Relaxed structures: P-3m1 Sb2Te(0001) on P-3m1 SrZn2As2(0001)

1 cell of Sb2Te(0001) on 1 of SrZn2As2(0001), with [2-1-10] along [11-20]; the film is strained by −2.6% and −2.6% in the plane and +4.2% along its normal. The learned potential PET-MAD placed the film on the substrate, for up to three pairs of terminations. DFT then relaxed up to 6 Å on each side of the interface, with the rest of the substrate held and the rest of the film rigid, and the same atoms of each slab alone.

The interface (8 As, 6 Sb, 4 Sr, 3 Te and 8 Zn atoms), relaxed in r2SCAN+rVV10:
29
Lattice="4.2022 0 0 -2.1011 3.6392 0 0 0 60.48" pbc="T T F"
Zn 2.1 1.214 7.652
As -0.003 2.425 7.999
Sr 0 0.004 10.106
As 2.101 1.213 12.076
Zn 0 2.426 12.796
Zn 2.101 1.213 14.665
As 0 2.426 15.385
Sr 0 0 17.354
As 2.101 1.213 19.323
Zn 0 2.426 20.043
Zn 2.101 1.213 21.912
As 0 2.426 22.632
Sr 0 0 24.601
As 2.101 1.213 26.57
Zn 0 2.426 27.29
Zn 2.101 1.213 29.158
As 0.001 2.426 29.874
Sr -2.1 3.637 31.838
As 2.103 1.21 33.88
Zn 0.002 2.423 34.373
Sb 0.005 2.42 37.124
Sb -2.096 3.634 38.668
Sb 2.097 1.213 41.085
Sb -0.006 2.428 42.647
Te 2.096 3.639 45.361
Sb 2.097 1.211 47.106
Te -0.005 2.427 49.087
Sb 0.001 0.003 51.105
Te 2.097 1.214 52.834

The slab of P-3m1 SrZn2As2(0001) alone (8 As, 4 Sr and 8 Zn atoms), relaxed in r2SCAN+rVV10:
20
Lattice="4.2022 0 0 -2.1011 3.6392 0 0 0 40.32" pbc="T T F"
Zn 2.1 1.214 6.834
As -0.003 2.425 7.182
Sr 0 0.004 9.288
As 2.101 1.213 11.259
Zn 0 2.426 11.979
Zn 2.101 1.213 13.847
As 0 2.426 14.568
Sr 0 0 16.537
As 2.101 1.213 18.506
Zn 0 2.426 19.226
Zn 2.101 1.213 21.094
As 0 2.426 21.815
Sr 0 0 23.784
As 2.101 1.213 25.753
Zn 0 2.426 26.473
Zn 2.101 1.213 28.341
As -0.002 2.425 29.057
Sr 2.097 3.639 31.027
As 2.097 1.21 33.137
Zn -0.004 2.423 33.486

The strained slab of P-3m1 Sb2Te(0001) alone (6 Sb and 3 Te atoms), relaxed in r2SCAN+rVV10:
9
Lattice="4.2022 0 0 -2.1011 3.6392 0 0 0 28.8" pbc="T T F"
Sb 0.012 2.415 6.518
Sb -2.09 3.628 8.082
Sb 2.104 1.206 10.499
Sb 0.003 2.42 12.06
Te 2.104 3.631 14.774
Sb 2.105 1.204 16.52
Te 0.004 2.42 18.5
Sb -2.092 3.635 20.518
Te 2.105 1.207 22.248

The interface (8 As, 6 Sb, 4 Sr, 3 Te and 8 Zn atoms), relaxed in r2SCAN+rVV10:
29
Lattice="4.2022 0 0 -2.1011 3.6392 0 0 0 60.48" pbc="T T F"
Zn 2.1 1.214 7.609
As -0.003 2.425 7.957
Sr 0 0.004 10.063
As 2.101 1.213 12.034
Zn 0 2.426 12.754
Zn 2.101 1.213 14.622
As 0 2.426 15.343
Sr 0 0 17.311
As 2.101 1.213 19.281
Zn 0 2.426 20.001
Zn 2.101 1.213 21.869
As 0 2.426 22.589
Sr 0 0 24.558
As 2.101 1.213 26.527
Zn 0 2.426 27.248
Zn 2.101 1.213 29.116
As 0 2.426 29.83
Sr 2.098 3.638 31.797
As 2.097 1.212 33.844
Zn -0.003 2.424 34.32
Te -0.039 2.424 37.171
Sb 4.152 0.003 38.898
Te 2.061 1.212 40.902
Sb -0.046 2.427 42.902
Te 4.155 0.002 44.649
Sb 2.055 1.217 47.36
Sb -0.042 2.433 48.927
Sb 4.159 0.006 51.306
Sb 2.057 1.219 52.873

The strained slab of P-3m1 Sb2Te(0001) alone (6 Sb and 3 Te atoms), relaxed in r2SCAN+rVV10:
9
Lattice="4.2022 0 0 -2.1011 3.6392 0 0 0 28.8" pbc="T T F"
Te -0.043 2.421 6.547
Sb 4.152 0 8.262
Te 2.058 1.208 10.28
Sb -0.048 2.422 12.279
Te 2.052 3.637 14.026
Sb 2.053 1.213 16.737
Sb -0.044 2.428 18.304
Sb 4.157 0.002 20.683
Sb 2.054 1.214 22.25
